Relaxed surfaces of TaScHf6Ge16 (C2)

Miller indices refer to the conventional cell with roughly a = 5.3 Å, b = 30.0 Å, c = 5.3 Å, beta = 90.0°. A slab's termination, or an adsorbate's site, needn't be the most stable one. Unless it was free, the lattice is the bulk crystal's, which may come from another functional.

A (130) slab with O added as an adsorbate (32 Ge, 12 Hf, 1 O, 2 Sc and 2 Ta atoms), relaxed in RPBE with the first 24 atoms held:
49
Lattice="5.4242 0 0 0.0072 17.0754 0 0 0 22.4971" pbc="T T F"
Ge 2.677 6.663 6.088
Ge 4.138 15.083 6.056
Ge 0.041 1.271 6.346
Ge 2.688 1.294 6.323
Ge 4.134 4.559 6.338
Ge 1.306 9.909 6.324
Ge 4.123 9.968 6.279
Ge 2.653 12.993 6.3
Hf 1.423 3.952 6.489
Ta 5.358 12.488 6.59
Hf 5.418 7.285 6.684
Hf 1.378 15.74 6.662
Ge 1.367 13.909 8.642
Hf 4.064 2.573 8.663
Ge 0.002 5.422 8.664
Sc 2.717 11.146 8.682
Ge 0 0.003 8.812
Ge 2.712 0 8.81
Ge 1.351 8.572 8.838
Ge 4.074 8.574 8.835
Ge 1.356 3.153 8.977
Hf 2.715 6.003 8.979
Ge 0.005 11.656 8.958
Hf 4.084 14.512 8.954
Ge 2.703 4.231 11.026
Ta 5.414 9.85 11.015
Ge 4.088 12.676 11.004
Hf 1.368 1.292 11.057
Ge 2.724 15.741 11.242
Hf 5.423 4.69 11.346
Ge 1.333 7.294 11.295
Ge 4.072 7.294 11.284
Ge 0.014 15.792 11.297
Ge 4.051 1.969 11.364
Ge 2.652 10.511 11.41
Hf 1.363 13.219 11.375
Ge 0.084 2.583 13.416
Sc 2.687 8.602 13.439
Hf 4.154 11.858 13.524
Hf 3.424 0.342 13.581
Hf 2.733 3.397 13.621
Ge 0.702 16.974 13.641
Ge 1.337 6.023 13.702
Ge 4.046 6.026 13.694
Ge 2.986 14.57 13.741
Ge 5.361 9.29 13.832
Ge 1.462 11.263 13.934
Ge 0.579 13.759 14.132
O 2.862 1.793 14.809

A (130) slab with O added as an adsorbate (32 Ge, 12 Hf, 1 O, 2 Sc and 2 Ta atoms), relaxed in RPBE with the first 24 atoms held:
49
Lattice="5.4242 0 0 0.0072 17.0754 0 0 0 22.4971" pbc="T T F"
Ge 1.396 0.627 6.049
Ge 5.391 9.285 6.132
Ge 5.365 2.727 6.3
Ge 1.372 5.94 6.344
Ge 4.043 5.96 6.327
Ge 1.471 11.318 6.34
Ge 2.763 14.526 6.319
Ge 5.421 14.525 6.31
Hf 2.654 3.308 6.464
Sc 2.694 8.58 6.545
Hf 4.171 11.873 6.506
Hf 4.082 0.033 6.656
Ge 4.068 1.862 8.636
Hf 5.424 4.708 8.636
Hf 1.35 13.212 8.644
Ge 2.715 10.365 8.655
Ge 1.355 7.286 8.785
Ge 4.078 7.288 8.789
Ge 2.717 15.785 8.802
Ge 5.429 15.784 8.803
Ge 2.712 4.131 8.949
Hf 1.36 1.282 8.951
Ta 5.427 9.78 8.972
Ge 4.067 12.622 8.979
Ge 1.377 3.054 11.008
Ge 5.397 11.613 11.013
Hf 2.745 5.966 11.085
Hf 4.067 14.491 11.101
Ge 1.35 8.551 11.227
Ge 4.089 8.566 11.234
Ge 2.697 0.019 11.282
Ge 5.404 0.039 11.26
Hf 4.082 2.587 11.332
Ge 5.418 5.274 11.336
Ge 1.377 13.839 11.327
Sc 2.701 11.149 11.397
Hf 5.407 7.161 13.329
Hf 1.328 15.694 13.316
Hf 1.41 3.92 13.502
Ge 1.339 9.698 13.632
Ge 4.099 9.734 13.647
Ge 2.686 13.095 13.593
Ge 0.044 1.257 13.738
Ge 2.713 1.296 13.731
Ge 4.129 4.459 13.706
Ta 5.402 12.32 13.817
Ge 4.076 15.253 13.933
Ge 2.679 6.564 13.973
O 0.008 12.167 15.558

A (130) slab (32 Ge, 12 Hf, 2 Sc and 2 Ta atoms), relaxed in RPBE with the first 24 atoms held:
48
Lattice="5.4242 0 0 0.0072 17.0754 0 0 0 22.4971" pbc="T T F"
Ge 2.677 6.663 6.088
Ge 4.138 15.083 6.056
Ge 0.041 1.271 6.346
Ge 2.688 1.294 6.323
Ge 4.134 4.559 6.338
Ge 1.306 9.909 6.324
Ge 4.123 9.968 6.279
Ge 2.653 12.993 6.3
Hf 1.423 3.952 6.489
Ta 5.358 12.488 6.59
Hf 5.418 7.285 6.684
Hf 1.378 15.74 6.662
Ge 1.367 13.909 8.642
Hf 4.064 2.573 8.663
Ge 0.002 5.422 8.664
Sc 2.717 11.146 8.682
Ge 0 0.003 8.812
Ge 2.712 0 8.81
Ge 1.351 8.572 8.838
Ge 4.074 8.574 8.835
Ge 1.356 3.153 8.977
Hf 2.715 6.003 8.979
Ge 0.005 11.656 8.958
Hf 4.084 14.512 8.954
Ta 5.407 9.855 11.018
Ge 4.059 12.697 10.962
Hf 1.336 1.303 11.106
Ge 2.661 4.229 11.078
Ge 1.329 7.339 11.321
Ge 4.087 7.295 11.288
Ge 2.708 15.762 11.258
Ge 5.428 15.768 11.271
Ge 4.082 2 11.362
Hf 5.384 4.735 11.372
Ge 2.673 10.485 11.371
Hf 1.338 13.196 11.373
Hf 4.08 0.055 13.33
Sc 2.799 8.695 13.447
Hf 4.225 11.916 13.455
Hf 2.639 3.285 13.571
Ge 1.522 11.391 13.712
Ge 2.768 14.55 13.704
Ge 5.429 14.545 13.738
Ge 5.351 2.656 13.821
Ge 3.775 5.998 13.757
Ge 0.045 9.337 13.898
Ge 1.406 0.615 13.971
Ge 0.721 5.185 14.151

A (130) slab with CO added as an adsorbate (1 C, 32 Ge, 12 Hf, 1 O, 2 Sc and 2 Ta atoms), relaxed in RPBE with the first 24 atoms held:
50
Lattice="5.4242 0 0 0.0072 17.0754 0 0 0 22.4971" pbc="T T F"
Ge 1.396 0.627 6.049
Ge 5.391 9.285 6.132
Ge 5.365 2.727 6.3
Ge 1.372 5.94 6.344
Ge 4.043 5.96 6.327
Ge 1.471 11.318 6.34
Ge 2.763 14.526 6.319
Ge 5.421 14.525 6.31
Hf 2.654 3.308 6.464
Sc 2.694 8.58 6.545
Hf 4.171 11.873 6.506
Hf 4.082 0.033 6.656
Ge 4.068 1.862 8.636
Hf 5.424 4.708 8.636
Hf 1.35 13.212 8.644
Ge 2.715 10.365 8.655
Ge 1.355 7.286 8.785
Ge 4.078 7.288 8.789
Ge 2.717 15.785 8.802
Ge 5.429 15.784 8.803
Ge 2.712 4.131 8.949
Hf 1.36 1.282 8.951
Ta 5.427 9.78 8.972
Ge 4.067 12.622 8.979
Ge 1.377 3.057 11.007
Ge 5.413 11.555 10.965
Hf 2.756 5.973 11.089
Hf 4.09 14.473 11.09
Ge 1.375 8.57 11.237
Ge 4.099 8.567 11.241
Ge 0.006 0.018 11.271
Ge 2.725 0.023 11.294
Hf 4.086 2.593 11.346
Ge 0.007 5.295 11.335
Sc 2.708 11.161 11.351
Ge 1.382 13.793 11.37
Hf 0.003 7.199 13.33
Hf 1.378 15.696 13.334
Hf 1.435 3.933 13.493
Ta 5.389 12.402 13.452
Ge 1.341 9.802 13.648
Ge 0.053 1.256 13.721
Ge 2.713 1.286 13.742
Ge 4.147 4.493 13.69
Ge 4.123 9.849 13.676
Ge 2.68 12.999 13.666
Ge 2.702 6.6 13.972
Ge 4.129 15.118 13.951
C 0.038 12.279 15.562
O 0.08 12.194 16.721

A (130) slab with CO added as an adsorbate (1 C, 32 Ge, 12 Hf, 1 O, 2 Sc and 2 Ta atoms), relaxed in RPBE with the first 24 atoms held:
50
Lattice="5.4242 0 0 0.0072 17.0754 0 0 0 22.4971" pbc="T T F"
Ge 1.396 0.627 6.049
Ge 5.391 9.285 6.132
Ge 5.365 2.727 6.3
Ge 1.372 5.94 6.344
Ge 4.043 5.96 6.327
Ge 1.471 11.318 6.34
Ge 2.763 14.526 6.319
Ge 5.421 14.525 6.31
Hf 2.654 3.308 6.464
Sc 2.694 8.58 6.545
Hf 4.171 11.873 6.506
Hf 4.082 0.033 6.656
Ge 4.068 1.862 8.636
Hf 5.424 4.708 8.636
Hf 1.35 13.212 8.644
Ge 2.715 10.365 8.655
Ge 1.355 7.286 8.785
Ge 4.078 7.288 8.789
Ge 2.717 15.785 8.802
Ge 5.429 15.784 8.803
Ge 2.712 4.131 8.949
Hf 1.36 1.282 8.951
Ta 5.427 9.78 8.972
Ge 4.067 12.622 8.979
Ge 1.381 3.08 11.006
Ge 5.42 11.518 10.973
Hf 2.732 5.975 11.074
Hf 4.059 14.472 11.102
Ge 1.367 8.581 11.249
Ge 4.079 8.572 11.247
Ge 2.711 0.015 11.295
Sc 2.709 11.162 11.332
Ge 1.36 13.792 11.331
Ge 5.429 17.073 11.258
Hf 4.086 2.591 11.37
Ge 5.41 5.289 11.373
Hf 5.419 7.221 13.321
Ta 5.353 12.44 13.344
Hf 1.376 15.663 13.341
Hf 1.421 3.902 13.567
Ge 0.021 1.196 13.662
Ge 2.696 1.234 13.743
Ge 4.135 4.515 13.716
Ge 1.304 9.873 13.696
Ge 4.113 9.924 13.713
Ge 2.654 12.959 13.674
Ge 2.694 6.637 13.934
Ge 4.137 15.027 13.996
C 1.285 3.626 15.787
O 1.209 3.489 16.934
